Relaxed structures from a DFT study of a free-standing (011) film of 8 cation layers cut from polar orthorhombic (Pca21) Hf0.5Zr0.5O2; polar axis c, Hf and Zr in alternate planes, with 3 HCl taken up on each face per 37 Å² cell

They can include metastable forms, forms that only their symmetry keeps from distorting, and reference structures, such as a clean host or a free molecule. Many lattices were held, and may come from another functional. Learned potentials proposed many of the starting structures, and made any amorphous part.

A film (6 Cl, 6 H, 8 Hf, 32 O and 8 Zr atoms), relaxed in r2SCAN+rVV10:
60
Lattice="5.2481 0 0 0.0182 7.1418 0 0 0 31.8" pbc="T T F"
H 3.692 2.233 7.01
O 3.049 1.695 7.498
H 2.189 2.166 7.466
Cl 0.456 3.398 7.596
Cl 0.384 6.809 7.682
H 3.529 1.651 8.721
Cl 3.306 4.661 9.438
O 4.029 1.609 9.722
Hf 0.181 0.02 9.996
O 1.41 1.648 9.969
Zr 0.262 3.325 10.084
O 0.755 5.246 10.442
Hf 2.823 1.641 11.533
O 4.003 6.903 11.501
O 1.378 0.07 11.828
O 4.417 2.966 11.82
Zr 2.407 5.379 11.819
O 1.713 3.35 11.934
O 3.735 5.102 13.384
O 3.296 1.157 13.525
O 1.127 5.338 13.512
Zr 5.049 7.026 13.48
Hf 0.086 3.531 13.606
O 0.681 1.597 13.977
O 4.063 3.334 15.184
O 1.441 3.583 15.295
Hf 2.747 5.196 15.295
Zr 2.448 1.721 15.351
O 4.435 6.516 15.375
O 1.78 6.904 15.711
O 3.723 1.514 16.977
O 1.113 1.777 17.083
Zr 5.074 3.415 17.123
O 3.317 4.7 17.176
Hf 0.1 7.118 17.151
O 0.713 5.166 17.515
O 4.029 6.884 18.761
O 1.376 0.03 18.885
Hf 2.718 1.624 18.895
O 4.426 2.872 18.99
Zr 2.425 5.318 18.965
O 1.725 3.343 19.24
O 3.766 4.998 20.561
Zr 5.055 7.013 20.641
Hf 0.132 3.522 20.745
O 1.129 5.394 20.667
O 3.252 1.121 20.8
O 0.673 1.543 21.134
O 1.615 3.535 22.156
O 4.123 3.257 22.488
Hf 2.769 5.118 22.452
O 4.423 6.397 22.53
Zr 2.369 1.738 22.684
O 1.679 6.833 22.869
H 4.714 3.074 23.287
H 4.449 6.926 23.369
H 1.442 6.792 23.812
Cl 0.825 2.338 24.517
Cl 3.52 0.968 24.704
Cl 2.96 4.827 24.79

A film (6 Cl, 6 H, 8 Hf, 32 O and 8 Zr atoms), relaxed in r2SCAN+rVV10:
60
Lattice="5.2481 0 0 0.0182 7.1418 0 0 0 33.1" pbc="T T F"
Cl 0.409 3.415 7.008
H 0.909 5.52 7.211
Cl 3.78 0.234 7.339
H 2.1 6.557 7.465
O 1.128 6.394 7.595
H 2.046 1.465 8.294
Cl 3.092 4.339 8.783
O 1.502 1.476 9.107
Zr 0.108 3.283 9.434
Hf 0.039 7.017 9.395
O 4.254 1.645 9.792
O 0.59 5.152 9.906
O 3.766 6.661 10.876
Hf 2.701 1.517 11.062
O 1.169 0.072 11.216
O 1.272 3.014 11.224
Zr 2.308 5.095 11.295
O 3.81 3.509 11.434
O 0.672 5.061 12.677
O 3.525 1.383 12.928
Zr 4.923 6.806 12.893
Hf 5.156 3.178 12.978
O 3.163 5.571 13.06
O 0.784 1.409 13.475
O 4.02 3.44 14.635
O 1.406 3.572 14.678
Zr 2.484 1.785 14.786
O 4.553 6.426 14.907
Hf 2.698 5.193 15.03
O 1.918 7.002 15.241
O 3.908 1.57 16.359
Zr 5.184 3.437 16.546
Hf 0.227 0.021 16.587
O 1.311 1.849 16.615
O 3.523 4.654 16.796
O 0.998 5.166 16.819
O 4.157 6.909 18.148
Hf 2.878 1.662 18.288
O 1.481 0.028 18.374
O 4.624 2.841 18.468
Zr 2.563 5.343 18.509
O 1.936 3.362 18.839
O 3.952 5.13 19.986
Zr 5.185 7.007 20.061
O 3.368 1.03 20.187
Hf 0.23 3.523 20.331
O 1.318 5.389 20.261
O 0.802 1.543 20.644
O 3.98 3.262 21.644
Hf 2.864 5.053 21.911
Zr 2.558 1.781 21.95
O 1.491 3.523 22.002
O 4.545 6.395 21.972
O 1.88 6.894 22.462
H 4.848 6.764 22.812
H 2.016 6.882 23.427
Cl 3.576 1.448 24.118
Cl 3.233 4.923 24.266
H 4.946 3.519 25.533
Cl 0.749 3.038 26.092

A film (6 Cl, 6 H, 8 Hf, 32 O and 8 Zr atoms), relaxed in r2SCAN+rVV10:
60
Lattice="5.2481 0 0 0.0182 7.1418 0 0 0 31.3" pbc="T T F"
H 2.307 0.816 7.008
O 2.903 1.611 7.021
H 2.233 2.369 7.031
Cl 0.569 3.411 7.105
Cl 0.561 6.818 7.155
H 3.413 1.614 7.942
Cl 3.399 4.776 8.869
O 4.093 1.578 9.259
O 1.448 1.617 9.453
Hf 0.228 7.137 9.531
Zr 0.271 3.284 9.583
O 0.816 5.215 9.909
Hf 2.87 1.617 11.005
O 4.053 6.867 11.044
O 1.428 0.037 11.317
O 4.351 3.091 11.299
Zr 2.44 5.321 11.302
O 1.694 3.309 11.39
O 3.706 5.11 12.93
O 3.344 1.202 13.012
O 1.104 5.297 12.976
Zr 5.075 7.003 13.009
Hf 0.06 3.513 13.096
O 0.703 1.599 13.436
O 4.068 3.331 14.701
Zr 2.452 1.717 14.826
O 1.441 3.569 14.79
Hf 2.725 5.19 14.809
O 4.397 6.541 14.889
O 1.735 6.907 15.144
O 3.705 1.513 16.48
O 1.104 1.766 16.575
Zr 5.075 3.411 16.628
O 3.323 4.708 16.685
Hf 0.083 7.121 16.651
O 0.724 5.172 16.981
O 4.018 6.883 18.262
O 1.364 0.026 18.384
Hf 2.701 1.624 18.386
O 4.407 2.874 18.491
Zr 2.41 5.317 18.463
O 1.698 3.343 18.722
O 3.743 4.996 20.063
Zr 5.037 7.012 20.142
Hf 0.111 3.52 20.245
O 1.106 5.39 20.162
O 3.235 1.123 20.297
O 0.656 1.543 20.631
O 1.598 3.533 21.651
O 4.106 3.256 21.988
Hf 2.75 5.116 21.955
O 4.4 6.399 22.03
Zr 2.352 1.737 22.178
O 1.658 6.831 22.364
H 4.698 3.071 22.787
H 4.424 6.929 22.87
H 1.412 6.794 23.305
Cl 0.805 2.335 24.012
Cl 3.498 0.965 24.201
Cl 2.94 4.824 24.292

A film (6 Cl, 6 H, 8 Hf, 32 O and 8 Zr atoms), relaxed in r2SCAN+rVV10:
60
Lattice="5.2481 0 0 0.0182 7.1418 0 0 0 31.8" pbc="T T F"
H 2.335 0.767 7.035
O 2.981 1.541 7.018
H 2.345 2.324 7.019
Cl 0.685 3.411 7.102
Cl 0.69 6.835 7.152
H 3.484 1.545 7.917
Cl 3.597 5.12 8.793
O 4.179 1.545 9.316
O 1.499 1.563 9.443
Zr 0.325 3.246 9.552
Hf 0.332 7.036 9.575
O 0.996 5.136 9.862
Hf 2.93 1.558 10.975
O 4.242 3.382 11.182
O 4.24 6.86 11.163
O 1.659 3.21 11.33
Zr 2.574 5.138 11.289
O 1.663 7.061 11.301
O 1.04 5.141 12.914
O 3.573 1.532 12.955
Hf 5.232 3.364 13.051
O 3.66 5.126 13.061
Zr 5.208 6.933 13.082
O 0.871 1.568 13.269
Zr 2.537 1.561 14.746
O 4.138 3.329 14.795
O 1.529 3.414 14.78
Hf 2.61 5.142 14.832
O 1.54 6.866 14.839
O 4.171 6.908 14.846
O 3.585 1.541 16.597
O 0.962 1.6 16.581
Zr 5.142 3.346 16.592
O 0.958 5.1 16.647
O 3.596 5.129 16.61
Hf 5.209 6.926 16.676
O 1.594 6.943 18.186
Hf 2.526 1.571 18.331
O 4.089 3.328 18.38
Zr 2.523 5.149 18.387
O 4.153 6.886 18.444
O 1.456 3.338 18.502
O 0.786 1.482 20.127
Hf 5.186 3.398 20.129
O 0.878 5.267 20.092
O 3.443 1.564 20.207
O 3.548 5.033 20.288
Zr 4.842 6.934 20.425
O 1.513 3.389 21.579
Zr 2.159 1.496 21.837
Hf 2.205 5.267 21.897
O 1.029 6.926 21.969
O 3.6 6.91 22.105
Cl 4.199 3.143 22.59
H 4.221 6.979 23.361
Cl 1.983 5.076 24.262
H 0.177 0.445 24.392
Cl 1.869 1.565 24.364
O 4.56 7.115 24.375
H 3.849 0.536 24.782
